Relaxed point defects in CaLa2Cu2Be4 (Cmmm)

Each is one defect in a periodic cell, named by the atoms that it adds and removes. Nearby atoms may have rearranged, and its site needn't be the most stable one. Unless it was free, the lattice is the bulk crystal's, which may come from another functional.

One Ca vacancy (Be24Ca5Cu12La12, net moment 3 μB), relaxed in r2SCAN:
53
Lattice="-3.6187 6.0925 7.9264 -3.6187 -6.0925 7.9264 14.4748 0 -7.9264" pbc="T T T"
Cu 12.235 0 -5.932
La 10.859 -2.001 -3.962
Ca 7.238 0 -3.963
La 10.859 2 -3.962
Be 8.415 -2.177 -2.012
Cu 4.934 0 -1.967
Cu 9.518 0 -2.004
Be 8.415 2.176 -2.012
Ca 7.303 0 -0.091
La 3.55 -1.863 0.072
La 3.55 1.862 0.072
Cu 0.212 0 1.224
Be 9.775 -4.168 1.934
Be 4.761 -3.989 1.936
Be 8.418 -2.162 1.875
Be 6.124 -2.134 1.867
Cu 5.149 0 1.914
Cu 9.531 0 1.918
Be 6.124 2.134 1.867
Be 8.418 2.161 1.875
Be 4.761 3.988 1.936
Be 9.775 4.167 1.934
Be 1.1 -1.999 2.013
Be 1.1 1.998 2.013
Ca 7.285 0 3.797
La 3.619 -1.924 3.963
La 3.619 1.923 3.963
Ca -0.047 0 4.13
Be 6.138 -1.999 5.914
Be 6.138 1.998 5.914
Be -2.537 -4.168 5.993
Be 2.477 -3.989 5.991
Cu -2.293 0 6.009
Cu 2.089 0 6.013
Be 2.477 3.988 5.991
Be -2.537 4.167 5.993
Be -1.18 -2.162 6.052
Be 1.114 -2.134 6.06
Be 1.114 2.134 6.06
Be -1.18 2.161 6.052
Cu 7.026 0 6.703
La -3.618 -2.045 7.927
La 3.688 -1.863 7.855
La 3.688 1.862 7.855
La -3.618 2.045 7.927
Ca -0.065 0 8.018
Be -1.177 -2.177 9.939
Cu -2.28 0 9.931
Cu 2.304 0 9.894
Be -1.177 2.176 9.939
La -3.621 -2.001 11.888
La -3.621 2 11.888
Cu -4.997 0 13.859

One La vacancy (Be24Ca6Cu12La11), relaxed in r2SCAN:
53
Lattice="-3.6187 6.0925 7.9264 -3.6187 -6.0925 7.9264 14.4748 0 -7.9264" pbc="T T T"
Cu 12.227 0.022 -5.998
La 10.832 1.97 -3.977
Be 8.383 -2.094 -2.181
Cu 9.534 -0.08 -2.022
Cu 4.973 0.023 -1.923
Be 8.393 2.054 -1.892
La 7.327 -4.031 -0.022
La 3.616 -1.963 -0.011
Ca 7.278 -0.05 -0.007
Be 4.766 -4.014 1.899
Be 1.143 -2.12 1.915
Cu 2.253 -0.015 1.943
Cu 4.979 -0.004 1.941
Be 8.396 2.039 1.945
Be 6.086 2.062 1.949
Be 9.728 3.982 1.939
Be 6.088 -2.078 1.952
Cu 9.53 -0.056 2.041
Be 4.757 4.011 2.03
Be 9.715 -3.976 2.093
Be 8.391 -2.079 2.113
Be 1.135 2.111 2.101
Ca 0.009 -0.016 3.936
La 7.246 4.125 3.889
Ca 3.619 -6.04 3.963
La 3.619 -2.013 3.963
Ca 7.228 -0.016 3.99
La 3.619 1.889 3.963
La -0.009 4.125 4.037
Be -2.477 -3.976 5.833
Be -1.153 -2.079 5.814
Be 6.103 2.111 5.826
Cu -2.292 -0.056 5.886
Be 2.481 4.011 5.896
Be 2.471 -4.014 6.027
Be 1.149 -2.078 5.974
Be 6.094 -2.12 6.012
Cu 2.259 -0.004 5.985
Cu 4.985 -0.015 5.984
Be -1.159 2.039 5.982
Be 1.151 2.062 5.978
Be -2.491 3.982 5.988
Ca -3.619 -6.043 7.926
La -0.09 -4.031 7.949
La 3.621 -1.963 7.937
Ca -0.041 -0.05 7.934
La -3.619 1.811 7.926
Cu 2.265 0.023 9.85
Be -1.155 2.054 9.819
Cu -2.296 -0.08 9.948
Be -1.145 -2.094 10.107
La -3.595 1.97 11.903
Cu -4.989 0.022 13.924

One Cu vacancy (Be24Ca6Cu11La12, net moment 1.7 μB), relaxed in r2SCAN:
53
Lattice="-3.6187 6.0925 7.9264 -3.6187 -6.0925 7.9264 14.4748 0 -7.9264" pbc="T T T"
Cu 12.219 0 -5.973
La 10.921 -1.969 -3.931
La 10.921 1.969 -3.931
Be 8.345 -2.113 -2.164
Be 8.345 2.113 -2.164
Cu 9.451 0 -2.101
Cu 4.967 0 -1.99
La 10.785 -1.898 -0.065
La 10.785 1.898 -0.065
Ca -0.002 0 0.021
Ca 7.25 0 -0.05
La 3.657 -1.948 0.063
La 3.657 1.948 0.063
Be 1.048 -2.259 1.822
Be 1.048 2.259 1.822
Be 9.695 -3.986 1.916
Be 9.695 3.986 1.916
Be 8.378 -2.075 2
Cu 5.17 0 2.03
Cu 9.481 0 2.02
Be 8.378 2.075 2
Be 4.773 -3.998 2.106
Be 6.115 -2.109 2.099
Be 6.115 2.109 2.099
Be 4.773 3.998 2.106
La 3.561 -1.914 3.901
Ca 0.029 0 3.917
La 3.561 1.914 3.901
Ca 7.297 0 4.033
Be 2.456 -3.992 5.886
Be 6.071 -2.084 5.87
Cu 4.956 0 5.914
Be 6.071 2.084 5.87
Be 2.456 3.992 5.886
Be 1.147 -2.079 5.973
Cu -2.188 0 5.972
Cu 2.255 0 5.961
Be 1.147 2.079 5.973
Be -2.458 -4.004 6.107
Be -1.11 -2.087 6.092
Be -1.11 2.087 6.092
Be -2.458 4.004 6.107
La 3.613 -1.993 7.92
La 3.613 1.993 7.92
Ca 0.048 0 7.978
Be -1.158 -2.085 9.843
Be -1.158 2.085 9.843
Cu -2.301 0 9.888
Cu 2.298 0 9.966
La -3.633 -1.992 11.908
Ca -0.056 0 11.854
La -3.633 1.992 11.908
Cu -4.949 0 13.934

One Be vacancy (Be23Ca6Cu12La12, net moment 0.3 μB), relaxed in r2SCAN:
53
Lattice="-3.6187 6.0925 7.9264 -3.6187 -6.0925 7.9264 14.4748 0 -7.9264" pbc="T T T"
Cu 12.176 -0.01 -5.927
La 10.948 -1.993 -4.003
Ca 7.254 0.035 -3.897
La 10.644 1.964 -3.863
Be 8.407 -2.101 -2.086
Cu 4.94 0.013 -1.967
Cu 9.525 -0.063 -1.882
Be 8.393 2.073 -1.657
Ca 7.212 -0.059 0.006
La 3.613 1.994 0.034
Ca 0.039 0.083 0.072
Be 8.407 2.093 1.674
Be 9.714 4.009 1.748
Be 4.741 -4.003 1.877
Be 6.062 -2.086 1.913
Cu 9.512 -0.014 1.932
Cu 2.416 -0.219 2.015
Cu 4.973 -0.003 1.964
Be 6.095 2.083 1.968
Be 1.137 -2.125 2.08
Be 4.817 4.028 2.073
Be 8.339 -2.067 2.185
Be 9.384 -4.03 2.33
Ca 0.009 -0.04 3.913
Ca 7.228 0.056 3.947
La 3.569 1.989 3.902
La 3.706 -2.011 4.035
Be -1.164 2.073 5.614
Be -2.457 4.034 5.745
Be 1.135 -2.089 5.834
Cu -2.282 -0.037 5.911
Cu 2.271 0.026 5.864
Be 1.148 2.089 5.923
Be 6.102 2.104 5.858
Be -2.475 -4.006 5.992
Be 2.449 -4.015 5.958
Be -1.156 -2.09 6.04
Cu 4.991 0.047 5.954
Be 2.465 4.001 5.977
Be 6.113 -2.029 6.176
Ca 0.021 0.061 7.834
La 3.535 -1.892 7.903
La -3.469 1.96 7.89
La 3.672 2.001 7.919
La -0.055 4.092 7.861
La -3.652 -2.06 8.004
Be -0.987 -1.834 9.812
Cu -2.261 0.017 9.89
Cu 2.233 0.019 9.914
Be -1.131 2.074 10.032
La -3.532 -1.961 11.824
La -3.703 1.963 11.876
Cu -4.98 0.002 13.862
